Relaxed crystal structures

KSr8 (I4/mmm), relaxed in r2SCAN:
{"group": "I4/mmm", "cell": {"a": 13.038, "c": 6.176}, "sites": [["K", "2a", 0, 0, 0], ["Sr", "8h", 0.3309, 0.3309, 0], ["Sr", "8i", 0.335, 0, 0]]}

Cu8In (I4/mmm), relaxed in r2SCAN:
{"group": "I4/mmm", "cell": {"a": 7.813, "c": 3.687}, "sites": [["Cu", "8h", 0.3251, 0.3251, 0], ["Cu", "8i", 0.3409, 0, 0], ["In", "2a", 0, 0, 0]]}
